Relaxed surfaces of Nb3SeS3 (P21/m)

Miller indices refer to the conventional cell with roughly a = 9.7 Å, b = 3.4 Å, c = 9.7 Å, beta = 120.0°. A slab's termination, or an adsorbate's site, needn't be the most stable one. Unless it was free, the lattice is the bulk crystal's, which may come from another functional.

A (001) slab with NbSSe beyond the crystal's formula (Nb10S10Se4), relaxed in r2SCAN+rVV10:
24
Lattice="3.388 0 0 0 9.6603 0 0 0 27.034" pbc="T T F"
Se 0.847 6.821 7.403
S 2.541 0.149 7.781
S 2.541 3.676 8.022
Nb 0.847 1.925 8.4
Nb 2.541 6.073 9.212
Nb 0.847 8.545 9.296
Nb 2.541 2.939 10.427
S 0.847 1.156 10.693
S 0.847 4.867 10.722
Se 2.541 7.836 11.128
Nb 2.541 5.512 12.582
S 2.541 3.078 13.031
S 0.847 6.583 14.003
Nb 0.847 4.149 14.452
Se 0.847 1.825 15.906
S 2.541 4.793 16.312
S 2.541 8.504 16.341
Nb 0.847 6.721 16.607
Nb 2.541 1.115 17.738
Nb 0.847 3.587 17.822
Nb 2.541 7.736 18.634
S 0.847 5.984 19.012
S 0.847 9.512 19.253
Se 2.541 2.84 19.631

A (001) slab with Se2 beyond the crystal's formula (Nb24S24Se10), relaxed in r2SCAN+rVV10:
58
Lattice="3.388 0 0 0 19.3206 0 0 0 36.2058" pbc="T T F"
Se 0.789 15.528 6.869
Nb 2.483 15.18 8.702
S 2.483 12.834 9.151
S 0.789 16.208 10.181
Nb 0.789 13.752 10.708
Se 0.789 1.765 12.015
Se 0.789 11.314 11.953
S 2.483 4.72 12.394
S 2.483 14.316 12.493
S 2.483 8.257 12.617
S 2.483 18.021 12.63
Nb 0.789 16.255 12.814
Nb 0.789 6.505 12.99
Nb 2.483 1.018 13.823
Nb 2.483 10.675 13.794
Nb 0.789 3.47 13.923
Nb 0.789 13.021 13.94
Nb 2.483 7.504 15.015
Nb 2.483 17.166 14.962
S 0.789 15.392 15.149
S 0.789 5.728 15.279
S 0.789 9.435 15.312
S 0.789 19.095 15.31
Se 2.483 2.758 15.764
Se 2.483 12.408 15.771
Nb 2.483 0.388 17.172
Nb 2.483 10.034 17.182
S 2.483 7.601 17.611
S 2.483 17.267 17.59
S 0.789 1.436 18.615
S 0.789 11.102 18.595
Nb 0.789 8.669 19.024
Nb 0.789 18.316 19.034
Se 0.789 6.295 20.435
Se 0.789 15.945 20.442
S 2.483 9.268 20.894
S 2.483 12.975 20.926
S 2.483 18.929 20.896
S 2.483 3.311 21.057
Nb 0.789 1.537 21.243
Nb 0.789 11.2 21.191
Nb 2.483 5.683 22.266
Nb 2.483 15.233 22.282
Nb 0.789 8.029 22.411
Nb 0.789 17.685 22.382
Nb 2.483 12.198 23.216
Nb 2.483 2.449 23.392
S 0.789 0.682 23.575
S 0.789 10.447 23.589
S 0.789 4.387 23.713
S 0.789 13.984 23.811
Se 2.483 16.939 24.191
Se 2.483 7.39 24.253
Nb 2.483 4.951 25.498
S 2.483 2.496 26.025
S 0.789 5.87 27.054
Nb 0.789 3.524 27.504
Se 2.483 3.176 29.337

A (001) slab with Nb2S4 beyond the crystal's formula (Nb8S10Se2), relaxed in r2SCAN+rVV10:
20
Lattice="3.388 0 0 0 9.6603 0 0 0 28.7688" pbc="T T F"
S 0.847 5.836 7.525
Nb 2.541 5.572 9.182
S 2.541 3.235 9.66
S 0.847 6.604 10.686
Nb 0.847 4.152 11.231
Se 0.847 1.722 12.467
S 2.541 4.713 13.006
S 2.541 8.413 13.131
Nb 0.847 6.646 13.3
Nb 2.541 1.092 14.309
Nb 0.847 3.43 14.46
Nb 2.541 7.535 15.468
S 0.847 5.769 15.638
S 0.847 9.469 15.763
Se 2.541 2.8 16.301
Nb 2.541 0.37 17.537
S 2.541 7.578 18.083
S 0.847 1.287 19.108
Nb 0.847 8.61 19.587
S 2.541 8.346 21.243
